Relaxed structures: MgI2 on Sb2Te3

In the stack, the two sheets are strained by up to about 3% to share a cell.

The stack (I14Mg7Sb14Te21), relaxed in r2SCAN+rVV10:
56
Lattice="11.1381 0 0 -5.5691 9.6459 0 0 0 28.6261" pbc="T T F"
Te 0 0 6.963
Te 7.16 1.378 6.964
Te 3.183 2.757 6.964
Te -0.794 4.133 6.963
Te 6.365 5.512 6.964
Te 2.386 6.891 6.963
Te -1.593 8.267 6.963
Sb 4.775 0.921 8.684
Sb 0.795 2.298 8.681
Sb 7.954 3.673 8.684
Sb 3.979 5.051 8.683
Sb 0 6.431 8.683
Sb -3.977 7.808 8.679
Sb 3.181 9.187 8.681
Te 2.385 0.462 10.695
Te 9.546 1.834 10.691
Te 5.57 3.217 10.684
Te 1.592 4.595 10.693
Te -2.384 5.97 10.693
Te 4.775 7.35 10.696
Te 0.792 8.727 10.69
Sb 7.161 1.378 12.709
Sb 3.181 2.754 12.704
Sb -0.798 4.132 12.695
Sb 6.365 5.515 12.706
Sb 2.391 6.891 12.695
Sb -1.594 8.271 12.699
Sb -5.568 9.645 12.703
Te 4.77 0.92 14.433
Te 0.811 2.296 14.422
Te 7.958 3.664 14.429
Te 3.983 5.064 14.422
Te -0.007 6.426 14.399
Te -3.983 7.802 14.433
Te 3.175 9.196 14.429
I 6.682 1.091 18.282
I -0.5 2.466 18.295
I 3.484 3.831 18.297
I 7.468 5.234 18.293
I 0.317 6.605 18.326
I 4.295 7.969 18.285
I -2.868 9.363 18.28
Mg 0.317 0.161 19.941
Mg 4.29 1.544 19.949
Mg 1.094 4.297 19.95
Mg 1.904 8.443 19.94
Mg 8.276 2.925 19.952
Mg 5.074 5.681 19.955
Mg -2.075 7.073 19.956
I 9.063 0.625 21.6
I 1.898 2.005 21.601
I 5.882 3.384 21.598
I -1.283 4.766 21.605
I 2.697 6.141 21.602
I 6.674 7.52 21.603
I -0.486 8.902 21.603
